Relaxed structures from a DFT study of Zr on Ge's site in Ge (Fd-3m); at the measured lattice

They can include metastable forms, forms that only their symmetry keeps from distorting, and reference structures, such as a clean host or a free molecule. Many lattices were held, and may come from another functional. Learned potentials proposed many of the starting structures, and made any amorphous part.

A supercell with the defect (215 Ge and 1 Zr atoms), relaxed in r2SCAN:
216
Lattice="-16.9712 0.0001 0 -0.0001 16.9732 0 0 0 -16.9735" pbc="T T T"
Ge -16.27 0.693 -16.255
Ge -10.614 0.701 -16.266
Ge -4.956 0.713 -16.275
Ge -13.434 3.52 -16.268
Ge -7.778 3.536 -16.274
Ge -2.126 3.53 -16.27
Ge -16.256 6.308 -16.317
Ge -10.601 6.359 -16.275
Ge -4.956 6.359 -16.269
Ge -13.439 9.171 -16.263
Ge -7.785 9.19 -16.27
Ge -2.13 9.185 -16.273
Ge -10.622 12.017 -16.255
Ge -5.008 12.031 -16.318
Ge -13.445 14.842 -16.257
Ge -2.145 14.849 -16.264
Ge -7.795 14.854 -16.268
Ge -16.292 11.996 -16.231
Ge -6.371 2.122 -14.854
Ge -0.709 2.12 -14.852
Ge -14.844 4.934 -14.857
Ge -9.192 4.944 -14.854
Ge -3.545 4.941 -14.856
Ge -0.729 7.68 -14.931
Ge -6.374 7.771 -14.856
Ge -9.194 10.607 -14.852
Ge -3.636 10.586 -14.932
Ge -6.381 13.443 -14.857
Ge -12.027 2.106 -14.848
Ge -12.009 7.768 -14.849
Ge -14.884 10.536 -14.818
Ge -12.047 13.422 -14.837
Ge -0.781 13.404 -14.818
Ge -14.865 16.241 -14.837
Ge -9.208 16.261 -14.848
Ge -3.547 16.278 -14.85
Ge -13.447 0.693 -13.431
Ge -7.799 0.716 -13.441
Ge -2.126 0.71 -13.433
Ge -16.266 3.531 -13.435
Ge -10.598 3.516 -13.441
Ge -4.956 3.533 -13.438
Ge -13.384 6.308 -13.445
Ge -7.782 6.359 -13.439
Ge -2.142 6.358 -13.437
Ge -16.26 8.913 -13.44
Ge -10.604 9.189 -13.433
Ge -4.957 9.174 -13.437
Ge -13.471 11.995 -13.411
Ge -7.784 12.021 -13.436
Ge -2.404 12.028 -13.441
Ge -16.291 14.816 -13.411
Ge -10.622 14.841 -13.431
Ge -5.007 14.904 -13.445
Zr -0.134 11.183 -12.594
Ge -14.849 2.12 -12.021
Ge -9.18 2.135 -12.017
Ge -3.535 2.13 -12.021
Ge -11.987 4.92 -12.017
Ge -6.324 4.991 -12.026
Ge -0.699 4.96 -12.03
Ge -14.77 7.679 -12
Ge -9.184 7.781 -12.021
Ge -3.412 7.904 -12.018
Ge -12.019 10.599 -12.014
Ge -6.355 10.616 -12.031
Ge -9.194 13.438 -12.021
Ge -3.637 13.518 -12
Ge -12.025 16.262 -12.015
Ge -6.395 16.3 -12.017
Ge -0.716 16.268 -12.014
Ge -14.884 13.403 -11.95
Ge -1.806 9.51 -10.923
Ge -16.268 0.71 -10.603
Ge -10.602 0.712 -10.605
Ge -4.953 0.718 -10.606
Ge -13.431 3.53 -10.604
Ge -2.117 3.548 -10.613
Ge -7.752 3.563 -10.617
Ge -16.265 6.358 -10.587
Ge -10.597 6.362 -10.606
Ge -4.878 6.437 -10.645
Ge -13.429 9.185 -10.6
Ge -7.767 9.198 -10.612
Ge -10.604 12.019 -10.604
Ge -4.957 12.022 -10.588
Ge -13.439 14.848 -10.586
Ge -7.785 14.856 -10.604
Ge -2.13 14.858 -10.6
Ge -16.261 12.028 -10.325
Ge -0.713 7.904 -9.316
Ge -3.412 10.603 -9.317
Ge -12.011 2.127 -9.189
Ge -6.355 2.142 -9.195
Ge -0.709 2.13 -9.195
Ge -14.845 4.941 -9.185
Ge -9.173 4.96 -9.195
Ge -3.517 4.989 -9.212
Ge -12.012 7.773 -9.187
Ge -6.326 7.798 -9.212
Ge -9.184 10.606 -9.195
Ge -12.009 13.435 -9.183
Ge -6.374 13.442 -9.185
Ge -14.852 16.278 -9.183
Ge -9.188 16.276 -9.189
Ge -3.542 16.275 -9.187
Ge -14.77 10.586 -9.093
Ge -0.73 13.518 -9.092
Ge -2.084 6.437 -7.851
Ge -4.878 9.231 -7.852
Ge -13.426 0.713 -7.773
Ge -7.771 0.722 -7.783
Ge -2.124 0.718 -7.776
Ge -16.263 3.533 -7.773
Ge -10.593 3.544 -7.783
Ge -4.934 3.563 -7.795
Ge -13.433 6.359 -7.773
Ge -7.752 6.381 -7.795
Ge -16.264 9.174 -7.772
Ge -10.597 9.191 -7.776
Ge -7.782 12.024 -7.773
Ge -2.142 12.022 -7.772
Ge -10.602 14.861 -7.773
Ge -4.956 14.854 -7.774
Ge -13.384 12.031 -7.722
Ge -16.256 14.904 -7.722
Ge -14.847 2.122 -6.358
Ge -9.186 2.128 -6.366
Ge -3.534 2.142 -6.374
Ge -12.009 4.952 -6.366
Ge -6.354 4.961 -6.375
Ge -0.704 4.991 -6.405
Ge -14.845 7.771 -6.355
Ge -9.173 7.781 -6.374
Ge -3.518 7.797 -6.403
Ge -6.324 10.611 -6.405
Ge -0.699 10.616 -6.374
Ge -9.193 13.44 -6.358
Ge -3.545 13.442 -6.355
Ge -12.02 16.267 -6.357
Ge -6.363 16.279 -6.367
Ge -11.987 10.602 -6.334
Ge -14.844 13.443 -6.348
Ge -0.713 16.3 -6.334
Ge -4.947 0.722 -4.959
Ge -13.427 3.536 -4.951
Ge -7.77 3.545 -4.959
Ge -2.113 3.562 -4.977
Ge -10.593 6.368 -4.958
Ge -4.934 6.381 -4.977
Ge -7.752 9.203 -4.977
Ge -2.117 9.198 -4.963
Ge -7.779 14.86 -4.951
Ge -16.26 0.716 -4.93
Ge -10.604 0.71 -4.949
Ge -16.263 6.359 -4.947
Ge -13.431 9.19 -4.944
Ge -16.266 12.021 -4.945
Ge -10.598 12.026 -4.93
Ge -4.956 12.024 -4.947
Ge -13.434 14.853 -4.934
Ge -2.126 14.856 -4.945
Ge -3.535 4.96 -3.556
Ge -6.355 7.781 -3.556
Ge -12.02 2.119 -3.534
Ge -6.363 2.128 -3.542
Ge -0.712 2.135 -3.549
Ge -14.847 4.944 -3.536
Ge -9.186 4.952 -3.542
Ge -12.011 7.775 -3.541
Ge -0.709 7.781 -3.544
Ge -14.849 10.607 -3.534
Ge -9.18 10.603 -3.549
Ge -3.535 10.606 -3.545
Ge -12.027 13.434 -3.52
Ge -6.371 13.44 -3.537
Ge -0.709 13.438 -3.535
Ge -14.853 16.261 -3.52
Ge -9.195 16.267 -3.534
Ge -3.541 16.277 -3.541
Ge -13.436 0.701 -2.115
Ge -7.78 0.711 -2.125
Ge -2.124 0.712 -2.127
Ge -16.26 3.516 -2.13
Ge -10.604 3.535 -2.125
Ge -4.947 3.544 -2.136
Ge -13.426 6.359 -2.127
Ge -7.771 6.368 -2.136
Ge -2.124 6.362 -2.132
Ge -16.268 9.189 -2.124
Ge -10.602 9.191 -2.126
Ge -4.954 9.191 -2.132
Ge -13.447 12.017 -2.107
Ge -7.799 12.026 -2.13
Ge -2.126 12.019 -2.124
Ge -16.27 14.841 -2.107
Ge -10.614 14.851 -2.115
Ge -4.956 14.861 -2.127
Ge -14.853 2.106 -0.702
Ge -9.195 2.12 -0.708
Ge -3.54 2.127 -0.717
Ge -12.02 4.943 -0.708
Ge -0.713 4.92 -0.741
Ge -6.363 4.952 -0.72
Ge -14.852 7.768 -0.719
Ge -9.188 7.775 -0.717
Ge -3.543 7.773 -0.716
Ge -12.025 10.601 -0.703
Ge -6.395 10.602 -0.741
Ge -0.716 10.599 -0.71
Ge -14.865 13.422 -0.681
Ge -9.208 13.434 -0.702
Ge -3.547 13.435 -0.72
Ge -12.028 16.26 -0.701
Ge -6.373 16.267 -0.708
Ge -0.715 16.262 -0.703
